Relaxed surfaces of GaCrV6 (I4/mmm)

Miller indices refer to the conventional cell with roughly a = 5.9 Å, c = 5.9 Å. A slab's termination, or an adsorbate's site, needn't be the most stable one. Unless it was free, the lattice is the bulk crystal's, which may come from another functional.

A (101) slab (6 Cr, 6 Ga and 36 V atoms), relaxed in r2SCAN with the first 16 atoms held:
48
Lattice="5.9249 0 0 0 8.3922 0 0 0 25.0502" pbc="T T F"
V 1.481 0.02 11.476
V 4.444 0.02 11.476
V 0 2.118 11.476
Cr 2.962 2.118 11.476
V 1.481 4.216 11.476
V 4.444 4.216 11.476
Cr 0 6.314 11.476
V 2.962 6.314 11.476
Ga 0 0.026 13.574
V 2.962 0.026 13.574
V 1.481 2.124 13.574
V 4.444 2.124 13.574
V 0 4.222 13.574
Ga 2.962 4.222 13.574
V 1.481 6.32 13.574
V 4.444 6.32 13.574
V 1.314 0.012 7.192
V 4.611 0.012 7.192
V 1.649 4.209 7.192
V 4.276 4.209 7.192
V 2.962 1.996 7.378
Cr 0 2.155 7.366
V 0 6.192 7.378
Cr 2.962 6.351 7.366
Ga 0 4.164 9.292
Ga 2.962 8.36 9.292
V 0 0.015 9.355
V 2.962 4.211 9.355
V 1.525 2.099 9.463
V 4.4 2.099 9.463
V 1.438 6.295 9.463
V 4.487 6.295 9.463
Cr 0 2.108 15.635
V 2.962 2.166 15.648
Cr 2.962 6.304 15.635
V 0 6.362 15.648
V 1.502 0.045 15.709
V 4.423 0.045 15.709
V 1.461 4.242 15.709
V 4.464 4.242 15.709
V 1.396 2.202 17.516
V 4.529 2.202 17.516
V 1.566 6.398 17.516
V 4.359 6.398 17.516
V 0 0.096 17.797
V 2.962 4.292 17.797
Ga 2.962 0.186 18.027
Ga 0 4.382 18.027

A (110) slab (6 Cr, 6 Ga and 36 V atoms, net moment 1 μB), relaxed in r2SCAN with the first 16 atoms held:
48
Lattice="5.9435 0 0 0 8.379 0 0 0 25.0338" pbc="T T F"
V 1.486 0 11.47
V 4.458 0 11.47
V 0 2.095 11.47
V 2.972 2.095 11.47
V 1.486 4.19 11.47
V 4.458 4.19 11.47
V 0 6.284 11.47
V 2.972 6.284 11.47
Ga 0 0 13.564
Cr 2.972 0 13.564
V 1.486 2.095 13.564
V 4.458 2.095 13.564
Cr 0 4.19 13.564
Ga 2.972 4.19 13.564
V 1.486 6.284 13.564
V 4.458 6.284 13.564
V 1.376 0 7.326
V 4.567 0 7.326
V 2.972 2.033 7.298
V 0 2.156 7.298
V 1.596 4.19 7.326
V 4.348 4.19 7.326
V 0 6.223 7.298
V 2.972 6.346 7.298
Cr 0 0 9.353
Ga 2.972 0 9.371
V 1.486 2.095 9.371
V 4.458 2.095 9.371
Ga 0 4.19 9.371
Cr 2.972 4.19 9.353
V 1.486 6.284 9.371
V 4.458 6.284 9.371
V 1.536 0 15.638
V 4.407 0 15.638
V 1.435 4.19 15.638
V 4.508 4.19 15.638
V 0 2.08 15.678
V 2.972 2.109 15.678
V 0 6.299 15.678
V 2.972 6.27 15.678
V 1.486 2.095 17.726
V 4.458 2.095 17.726
V 1.486 6.284 17.726
V 4.458 6.284 17.726
Cr 0 0 17.757
Cr 2.972 4.19 17.757
Ga 2.972 0 17.872
Ga 0 4.19 17.872

A (211) slab (10 Cr, 10 Ga and 60 V atoms), relaxed in r2SCAN with the first 32 atoms held:
80
Lattice="8.3922 0 0 -0.0263 10.2729 0 0 0 25.4503" pbc="T T F"
V 2.111 0.844 10.91
V 6.307 0.844 10.91
V 2.105 3.412 10.91
Cr 6.301 3.412 10.91
V 2.098 5.98 10.91
V 6.294 5.98 10.91
V 2.091 8.548 10.91
Cr 6.288 8.548 10.91
Ga 0.013 1.698 12.12
V 4.209 1.698 12.12
V 0.007 4.266 12.12
V 4.203 4.266 12.12
Ga 0 6.834 12.12
V 4.196 6.834 12.12
V -0.007 9.403 12.12
V 4.19 9.403 12.12
V 2.111 2.552 13.33
V 6.307 2.552 13.33
Cr 2.105 5.12 13.33
V 6.301 5.12 13.33
V 2.098 7.689 13.33
V 6.294 7.689 13.33
Cr 2.091 10.257 13.33
V 6.288 10.257 13.33
V 0.02 0.838 14.54
V 4.216 0.838 14.54
V 0.013 3.406 14.54
Ga 4.209 3.406 14.54
V 0.007 5.975 14.54
V 4.203 5.975 14.54
V 0 8.543 14.54
Ga 4.196 8.543 14.54
V 4.074 0.94 7.223
Ga 8.317 3.345 7.244
V 4.061 6.076 7.223
Ga 8.304 8.482 7.244
V 0.218 0.786 7.304
V 0.204 5.923 7.304
V 4.332 3.427 7.402
V 4.319 8.564 7.402
V 6.328 1.731 8.415
V 2.094 4.249 8.388
V 6.315 6.868 8.415
V 2.081 9.386 8.388
Cr 2.143 1.711 8.541
Cr 2.129 6.848 8.541
V 6.344 4.33 8.571
V 6.331 9.466 8.571
V 0.008 5.13 9.639
V -0.005 10.267 9.639
Ga 4.183 0.019 9.671
V 8.377 2.539 9.691
V 4.252 2.59 9.709
Ga 4.169 5.155 9.671
V 4.239 7.726 9.709
V 8.364 7.676 9.691
V 2.077 4.304 15.707
V 2.064 9.441 15.707
V 2.117 1.725 15.785
Cr 6.294 1.722 15.756
V 6.334 4.276 15.761
V 2.104 6.862 15.785
Cr 6.28 6.858 15.756
V 6.321 9.413 15.761
V 8.36 2.556 16.87
V 4.197 5.106 16.86
V 8.347 7.692 16.87
V 4.184 10.242 16.86
V 4.25 2.472 16.998
V 4.237 7.608 16.998
Ga 0.021 5.122 17.144
Ga 0.008 10.258 17.144
V 6.137 1.011 17.969
V 6.124 6.147 17.969
V 2.268 1.086 18.127
Cr 2.08 3.537 18.107
V 6.307 3.499 18.11
V 2.255 6.222 18.127
V 6.294 8.635 18.11
Cr 2.067 8.673 18.107

A (100) slab (4 Cr, 4 Ga and 24 V atoms, net moment 10.7 μB), relaxed in r2SCAN with the first 16 atoms held:
32
Lattice="5.9249 0 0 0 5.9435 0 0 0 24.9285" pbc="T T F"
V 1.481 1.486 10.242
V 4.444 1.486 10.242
V 1.481 4.458 10.242
V 4.444 4.458 10.242
V 0 0 11.724
Cr 2.962 0 11.724
V 0 2.972 11.724
Ga 2.962 2.972 11.724
V 1.481 1.486 13.205
V 4.444 1.486 13.205
V 1.481 4.458 13.205
V 4.444 4.458 13.205
Ga 0 0 14.686
V 2.962 0 14.686
Cr 0 2.972 14.686
V 2.962 2.972 14.686
V 1.581 1.645 7.26
V 4.344 1.645 7.26
V 1.581 4.298 7.26
V 4.344 4.298 7.26
Ga 0 0 8.682
V 2.962 0 8.711
Cr 0 2.972 8.719
V 2.962 2.972 8.799
V 1.452 1.551 16.165
V 4.473 1.551 16.165
V 1.452 4.393 16.165
V 4.473 4.393 16.165
V 0 0 17.493
Cr 2.962 0 17.672
V 0 2.972 17.672
Ga 2.962 2.972 17.727

A (102) slab (8 Cr, 8 Ga and 48 V atoms, net moment 0.6 μB), relaxed in r2SCAN with the first 20 atoms held:
64
Lattice="5.9249 0 0 0 13.2567 0 0 0 25.1853" pbc="T T F"
V 1.481 0.674 11.264
V 4.444 0.674 11.264
V 1.481 7.303 11.264
V 4.444 7.303 11.264
Ga 0 2.665 11.929
V 2.962 2.665 11.929
Cr 0 9.293 11.929
V 2.962 9.293 11.929
V 1.481 4.655 12.593
V 4.444 4.655 12.593
V 1.481 11.283 12.593
V 4.444 11.283 12.593
V 0 0.017 13.257
Cr 2.962 0.017 13.257
V 0 6.645 13.257
Ga 2.962 6.645 13.257
V 1.481 2.007 13.921
V 4.444 2.007 13.921
V 1.481 8.635 13.921
V 4.444 8.635 13.921
V 1.564 8.495 7.255
V 4.361 8.495 7.255
Ga 2.962 3.85 7.878
Cr 2.962 10.566 7.946
V 0 3.718 8.008
V 0 10.495 7.975
V 1.405 12.627 8.516
V 4.52 12.627 8.516
V 1.564 5.881 8.674
V 4.36 5.881 8.674
V 2.962 1.372 9.174
Ga 0 7.895 9.236
Cr 0 1.264 9.335
V 2.962 7.976 9.301
V 1.495 3.304 9.903
V 4.43 3.304 9.903
V 1.426 9.933 9.999
V 4.498 9.933 9.999
V 0 5.295 10.547
Ga 2.962 11.949 10.543
Cr 2.962 5.346 10.582
V 0 11.939 10.59
Cr 0 3.983 14.543
V 2.962 4.033 14.582
Ga 0 10.624 14.627
V 2.962 10.626 14.6
V 1.54 12.667 15.19
V 4.385 12.667 15.19
V 1.469 5.991 15.295
V 4.456 5.991 15.295
V 0 8.001 15.927
Cr 2.962 7.979 15.896
V 0 1.329 15.976
Ga 2.962 1.399 16.116
V 1.393 3.455 16.336
V 4.532 3.455 16.336
V 1.572 9.922 16.651
V 4.353 9.922 16.651
V 2.962 12.125 17.124
Cr 0 11.953 17.21
V 2.962 5.372 17.287
Ga 0 5.408 17.446
V 1.579 7.543 17.793
V 4.346 7.543 17.793

A (112) slab (10 Cr, 10 Ga and 60 V atoms, net moment 2.2 μB), relaxed in r2SCAN with the first 32 atoms held:
80
Lattice="8.379 0 0 0 10.2729 0 0 0 25.4674" pbc="T T F"
V 2.095 1.73 10.916
V 6.284 1.73 10.916
V 2.095 4.298 10.916
V 6.284 4.298 10.916
V 2.095 6.867 10.916
V 6.284 6.867 10.916
V 2.095 9.435 10.916
V 6.284 9.435 10.916
Cr 0 0.021 12.128
Ga 4.19 0.021 12.128
V 0 2.59 12.128
V 4.19 2.59 12.128
Cr 0 5.158 12.128
Ga 4.19 5.158 12.128
V 0 7.726 12.128
V 4.19 7.726 12.128
V 2.095 0.881 13.34
V 6.284 0.881 13.34
V 2.095 3.449 13.34
V 6.284 3.449 13.34
V 2.095 6.018 13.34
V 6.284 6.018 13.34
V 2.095 8.586 13.34
V 6.284 8.586 13.34
Ga 0 1.741 14.552
Cr 4.19 1.741 14.552
V 0 4.309 14.552
V 4.19 4.309 14.552
Ga 0 6.877 14.552
Cr 4.19 6.877 14.552
V 0 9.445 14.552
V 4.19 9.445 14.552
V 8.377 4.3 7.13
V 0.002 9.437 7.13
Ga 4.194 1.524 7.177
Ga 4.185 6.66 7.177
Cr 0.002 1.752 7.337
Cr 8.377 6.889 7.337
V 4.194 4.117 7.453
V 4.185 9.253 7.453
V 2.064 0.034 8.474
V 6.317 0.033 8.474
V 2.187 2.633 8.478
V 6.193 2.636 8.479
V 2.062 5.17 8.474
V 6.315 5.17 8.474
V 2.186 7.773 8.479
V 6.192 7.769 8.478
V 4.189 0.825 9.67
Cr 4.19 3.43 9.694
Ga 0.001 3.453 9.652
V 4.19 5.962 9.67
Cr 4.189 8.566 9.694
Ga 8.378 8.589 9.652
V 0 0.868 9.773
V 0 6.005 9.773
V 2.085 0.061 15.779
V 6.296 0.062 15.786
V 2.129 2.623 15.783
V 6.254 2.625 15.782
V 2.083 5.198 15.786
V 6.294 5.197 15.779
V 2.125 7.761 15.782
V 6.25 7.76 15.783
V 4.197 0.963 16.819
Cr 0 3.472 16.835
V 4.182 6.1 16.819
Cr 0 8.608 16.835
V 0.006 0.866 17.021
V 8.373 6.003 17.021
Ga 4.192 3.536 17.196
Ga 4.187 8.673 17.196
V 1.805 4.439 18.04
V 6.572 4.441 18.04
V 1.807 9.577 18.04
V 6.574 9.575 18.04
V 2.125 1.829 18.137
V 6.276 1.833 18.126
V 2.103 6.97 18.126
V 6.254 6.966 18.137

A (201) slab (8 Cr, 8 Ga and 48 V atoms, net moment 0.1 μB), relaxed in r2SCAN with the first 24 atoms held:
64
Lattice="5.9249 0 0 0 13.2817 0 0 0 24.5025" pbc="T T F"
V 0 1.338 10.594
Ga 2.962 1.338 10.594
Cr 0 7.979 10.594
V 2.962 7.979 10.594
V 1.481 5.988 11.257
V 4.444 5.988 11.257
V 1.481 12.629 11.257
V 4.444 12.629 11.257
V 0 3.998 11.92
Cr 2.962 3.998 11.92
Ga 0 10.639 11.92
V 2.962 10.639 11.92
V 1.481 2.007 12.583
V 4.444 2.007 12.583
V 1.481 8.648 12.583
V 4.444 8.648 12.583
Cr 0 0.017 13.246
V 2.962 0.017 13.246
V 0 6.657 13.246
Ga 2.962 6.657 13.246
V 1.481 4.667 13.908
V 4.444 4.667 13.908
V 1.481 11.308 13.908
V 4.444 11.308 13.908
V 1.519 4.809 7.223
V 4.406 4.809 7.223
V 1.45 11.602 7.428
V 4.475 11.602 7.428
Ga 2.962 9.399 7.804
Cr 0 2.824 7.943
V 0 9.384 7.877
V 2.962 2.732 8
V 1.381 0.66 8.572
V 4.544 0.66 8.572
V 1.479 7.365 8.658
V 4.446 7.365 8.658
Ga 0 5.313 9.273
V 2.962 5.347 9.268
Cr 2.962 11.974 9.285
V 0 11.969 9.36
V 1.477 9.946 9.909
V 4.448 9.946 9.909
V 1.507 3.344 9.958
V 4.418 3.344 9.958
Ga 0 2.704 14.644
V 2.962 2.66 14.61
Cr 2.962 9.303 14.587
V 0 9.358 14.562
V 1.44 0.632 15.146
V 4.485 0.632 15.146
V 1.488 7.402 15.225
V 4.437 7.402 15.225
V 2.962 5.353 15.84
Cr 0 5.395 15.922
V 0 11.978 15.92
Ga 2.962 11.994 16.045
V 1.539 9.886 16.453
V 4.386 9.886 16.453
V 1.632 3.282 16.646
V 4.293 3.282 16.646
V 0 1.318 17.063
Cr 2.962 1.184 17.189
V 2.962 7.835 17.202
Ga 0 7.944 17.235

A (201) slab (8 Cr, 8 Ga and 48 V atoms, net moment 12.3 μB), relaxed in r2SCAN with the first 20 atoms held:
64
Lattice="5.9249 0 0 0 13.2817 0 0 0 25.1653" pbc="T T F"
V 1.481 4.667 11.257
V 4.444 4.667 11.257
V 1.481 11.308 11.257
V 4.444 11.308 11.257
Ga 0 2.676 11.92
V 2.962 2.676 11.92
V 0 9.317 11.92
Cr 2.962 9.317 11.92
V 1.481 0.686 12.583
V 4.444 0.686 12.583
V 1.481 7.327 12.583
V 4.444 7.327 12.583
Cr 0 5.336 13.246
V 2.962 5.336 13.246
V 0 11.977 13.246
Ga 2.962 11.977 13.246
V 1.481 3.345 13.908
V 4.444 3.345 13.908
V 1.481 9.986 13.908
V 4.444 9.986 13.908
V 1.513 10.047 7.241
V 4.412 10.047 7.241
Ga 2.962 1.419 7.919
V 0 1.473 7.921
Cr 0 8.131 7.974
V 2.962 8.02 8.067
V 1.325 6.044 8.503
V 4.6 6.044 8.503
V 1.458 12.671 8.561
V 4.467 12.671 8.561
Cr 2.962 3.951 9.244
V 2.962 10.655 9.247
V 0 3.99 9.329
Ga 0 10.64 9.272
V 1.464 1.899 9.925
V 4.461 1.899 9.925
V 1.518 8.676 9.987
V 4.407 8.676 9.987
Ga 2.962 6.625 10.514
Cr 0 13.274 10.53
V 0 6.666 10.558
V 2.962 13.256 10.572
Cr 2.962 1.3 14.572
V 0 1.365 14.565
Ga 0 8.024 14.624
V 2.962 7.99 14.617
V 1.458 5.975 15.173
V 4.467 5.975 15.173
V 1.476 12.639 15.256
V 4.449 12.639 15.256
V 2.962 10.638 15.816
V 0 4.023 15.922
Cr 0 10.653 15.886
Ga 2.962 4.046 16.082
V 1.535 1.91 16.388
V 4.39 1.91 16.388
V 1.573 8.665 16.618
V 4.352 8.665 16.618
V 0 6.638 17.095
Cr 2.962 6.544 17.227
V 2.962 13.221 17.272
Ga 0 13.245 17.353
V 1.511 11.03 17.751
V 4.414 11.03 17.751

A (210) slab (8 Cr, 8 Ga and 48 V atoms, net moment 5.4 μB), relaxed in r2SCAN with the first 28 atoms held:
64
Lattice="5.9435 0 0 0 13.2484 0 0 0 25.1587" pbc="T T F"
Cr 0 1.325 10.592
Ga 2.972 1.325 10.592
V 0 7.949 10.592
V 2.972 7.949 10.592
V 1.486 3.312 11.255
V 4.458 3.312 11.255
V 1.486 9.936 11.255
V 4.458 9.936 11.255
Ga 0 5.299 11.917
Cr 2.972 5.299 11.917
V 0 11.924 11.917
V 2.972 11.924 11.917
V 1.486 0.662 12.579
V 4.458 0.662 12.579
V 1.486 7.287 12.579
V 4.458 7.287 12.579
V 0 2.65 13.242
V 2.972 2.65 13.242
Cr 0 9.274 13.242
Ga 2.972 9.274 13.242
V 1.486 4.637 13.904
V 4.458 4.637 13.904
V 1.486 11.261 13.904
V 4.458 11.261 13.904
Ga 0 0 14.567
Cr 2.972 0 14.567
V 0 6.624 14.567
V 2.972 6.624 14.567
V 1.615 11.193 7.369
V 4.329 11.193 7.369
Cr 0 6.45 7.919
Ga 2.972 6.528 7.919
V 2.972 0.053 8.009
V 0 13.213 7.958
V 1.51 8.581 8.567
V 4.434 8.581 8.567
V 1.347 1.999 8.658
V 4.597 1.999 8.658
V 2.972 3.949 9.232
V 0 3.956 9.342
Ga 0 10.592 9.283
Cr 2.972 10.638 9.279
V 1.481 12.606 9.929
V 4.463 12.606 9.929
V 1.552 5.931 9.964
V 4.392 5.931 9.964
V 1.544 1.947 15.224
V 4.4 1.947 15.224
V 1.445 8.635 15.246
V 4.499 8.635 15.246
V 2.972 10.624 15.825
Cr 0 3.933 15.931
V 0 10.67 15.889
Ga 2.972 3.97 16.026
V 1.398 6.029 16.493
V 4.545 6.029 16.493
V 1.595 12.619 16.544
V 4.348 12.619 16.544
V 0 1.258 17.066
V 2.972 1.43 17.176
Cr 2.972 8.172 17.313
Ga 0 8.115 17.414
V 1.547 10.322 17.829
V 4.397 10.322 17.829

A (210) slab (8 Cr, 8 Ga and 48 V atoms, net moment 1 μB), relaxed in r2SCAN with the first 24 atoms held:
64
Lattice="5.9435 0 0 0 13.2484 0 0 0 24.4963" pbc="T T F"
V 0 2.65 10.592
V 2.972 2.65 10.592
Cr 0 9.274 10.592
Ga 2.972 9.274 10.592
V 1.486 4.637 11.255
V 4.458 4.637 11.255
V 1.486 11.261 11.255
V 4.458 11.261 11.255
Ga 0 0 11.917
Cr 2.972 0 11.917
V 0 6.624 11.917
V 2.972 6.624 11.917
V 1.486 1.987 12.579
V 4.458 1.987 12.579
V 1.486 8.611 12.579
V 4.458 8.611 12.579
Cr 0 3.975 13.242
Ga 2.972 3.975 13.242
V 0 10.599 13.242
V 2.972 10.599 13.242
V 1.486 5.962 13.904
V 4.458 5.962 13.904
V 1.486 12.586 13.904
V 4.458 12.586 13.904
V 1.412 12.253 7.344
V 4.531 12.253 7.344
V 1.647 5.939 7.405
V 4.297 5.939 7.405
Ga 2.972 1.178 7.791
Cr 0 1.206 7.893
V 0 7.878 7.973
V 2.972 7.961 8.004
V 1.511 3.247 8.606
V 4.432 3.247 8.606
V 1.348 9.911 8.607
V 4.595 9.911 8.607
Ga 0 5.277 9.272
Cr 2.972 5.326 9.28
V 2.972 11.844 9.252
V 0 11.925 9.332
V 1.454 7.311 9.932
V 4.49 7.311 9.932
V 1.544 0.651 9.951
V 4.4 0.651 9.951
V 0 1.297 14.583
V 2.972 1.317 14.638
Ga 0 7.92 14.591
Cr 2.972 7.937 14.587
V 1.418 3.284 15.17
V 4.526 3.284 15.17
V 1.528 9.883 15.21
V 4.416 9.883 15.21
V 2.972 5.274 15.822
V 0 5.321 15.924
Cr 0 11.876 15.963
Ga 2.972 11.896 15.993
V 1.628 7.284 16.525
V 4.315 7.284 16.525
V 1.468 0.7 16.634
V 4.475 0.7 16.634
V 0 9.113 17.055
Ga 0 2.79 17.248
V 2.972 9.396 17.165
Cr 2.972 2.767 17.251

A (102) slab (8 Cr, 8 Ga and 48 V atoms, net moment 9 μB), relaxed in r2SCAN with the first 24 atoms held:
64
Lattice="5.9249 0 0 0 13.2567 0 0 0 24.5212" pbc="T T F"
V 0 0.017 10.6
Cr 2.962 0.017 10.6
V 0 6.645 10.6
Ga 2.962 6.645 10.6
V 1.481 2.007 11.264
V 4.444 2.007 11.264
V 1.481 8.635 11.264
V 4.444 8.635 11.264
Cr 0 3.997 11.929
V 2.962 3.997 11.929
Ga 0 10.625 11.929
V 2.962 10.625 11.929
V 1.481 5.987 12.593
V 4.444 5.987 12.593
V 1.481 12.616 12.593
V 4.444 12.616 12.593
V 0 1.349 13.257
Ga 2.962 1.349 13.257
V 0 7.977 13.257
Cr 2.962 7.977 13.257
V 1.481 3.339 13.921
V 4.444 3.339 13.921
V 1.481 9.968 13.921
V 4.444 9.968 13.921
V 1.568 3.125 7.247
V 4.357 3.125 7.247
V 1.377 9.707 7.393
V 4.547 9.707 7.393
Ga 2.962 11.843 7.724
V 0 5.175 7.943
Cr 2.962 5.243 7.893
V 0 11.891 7.883
V 1.403 7.328 8.562
V 4.522 7.328 8.562
V 1.597 0.601 8.706
V 4.328 0.601 8.706
Ga 0 2.603 9.247
V 2.962 2.685 9.307
Cr 0 9.289 9.295
V 2.962 9.262 9.263
V 1.489 11.298 9.891
V 4.436 11.298 9.891
V 1.431 4.642 9.969
V 4.494 4.642 9.969
Ga 0 5.306 14.638
V 2.962 5.313 14.593
Cr 0 11.936 14.576
V 2.962 11.993 14.588
V 1.532 7.344 15.171
V 4.393 7.344 15.171
V 1.463 0.714 15.277
V 4.461 0.714 15.277
Cr 2.962 2.721 15.865
V 0 2.639 15.952
V 0 9.272 15.98
Ga 2.962 9.315 16.088
V 1.433 11.396 16.375
V 4.492 11.396 16.375
V 1.577 4.61 16.662
V 4.348 4.61 16.662
V 2.962 6.774 17.116
V 2.962 0.215 17.208
Cr 0 6.589 17.178
Ga 0 0.12 17.279

A (112) slab (10 Cr, 10 Ga and 60 V atoms), relaxed in r2SCAN:
80
Lattice="8.379 0 0 0 10.2729 0 0 0 26.6793" pbc="T T F"
V 6.43 0.557 7.376
V 6.209 3.196 7.435
V 6.43 5.694 7.376
V 6.209 8.333 7.435
Ga 4.118 1.531 8.251
Ga 4.118 6.668 8.251
V 0.049 4.314 8.367
V 0.049 9.45 8.367
Cr 8.368 1.691 8.563
Cr 8.368 6.827 8.563
V 4.199 4.126 8.691
V 4.199 9.262 8.691
V 2.057 0.012 9.691
V 6.195 2.519 9.75
V 2.203 2.59 9.734
V 2.057 5.149 9.691
V 6.328 5.063 9.709
V 2.203 7.726 9.734
V 6.195 7.655 9.75
V 6.328 10.2 9.709
Ga 8.372 3.405 10.85
Ga 8.372 8.541 10.85
V 4.176 0.832 10.868
Cr 4.174 3.442 10.933
V 4.176 5.968 10.868
Cr 4.174 8.579 10.933
V 0.012 0.824 10.998
V 0.012 5.96 10.998
V 2.096 1.714 12.13
V 6.271 1.72 12.125
V 2.067 4.284 12.14
V 6.292 4.289 12.139
V 2.096 6.85 12.13
V 6.271 6.856 12.125
V 2.067 9.42 12.14
V 6.292 9.425 12.139
Ga 4.18 0.021 13.34
Cr 8.372 0.021 13.34
V 4.182 2.59 13.34
V 8.368 2.59 13.34
Ga 4.18 5.158 13.34
Cr 8.372 5.158 13.34
V 4.182 7.726 13.34
V 8.368 7.726 13.34
V 2.067 0.896 14.539
V 6.292 0.891 14.54
V 2.096 3.466 14.549
V 2.067 6.032 14.539
V 6.292 6.027 14.54
V 2.096 8.602 14.549
V 6.271 3.46 14.554
V 6.271 8.596 14.554
Cr 4.174 1.737 15.747
V 0.012 4.356 15.682
Cr 4.174 6.873 15.747
V 0.012 9.492 15.682
Ga 8.372 1.775 15.829
V 4.176 4.347 15.812
Ga 8.372 6.911 15.829
V 4.176 9.484 15.812
V 2.203 2.589 16.946
V 6.195 2.66 16.93
V 2.203 7.726 16.946
V 6.195 7.797 16.93
V 2.057 0.031 16.989
V 6.328 0.116 16.971
V 2.057 5.167 16.989
V 6.328 5.253 16.971
V 4.199 1.054 17.988
V 4.199 6.19 17.988
Cr 8.368 3.488 18.116
Cr 8.368 8.625 18.116
V 0.049 0.866 18.312
V 0.049 6.002 18.312
Ga 4.118 3.648 18.428
Ga 4.118 8.785 18.428
V 6.209 1.983 19.245
V 6.209 7.119 19.245
V 6.43 4.622 19.304
V 6.43 9.759 19.304
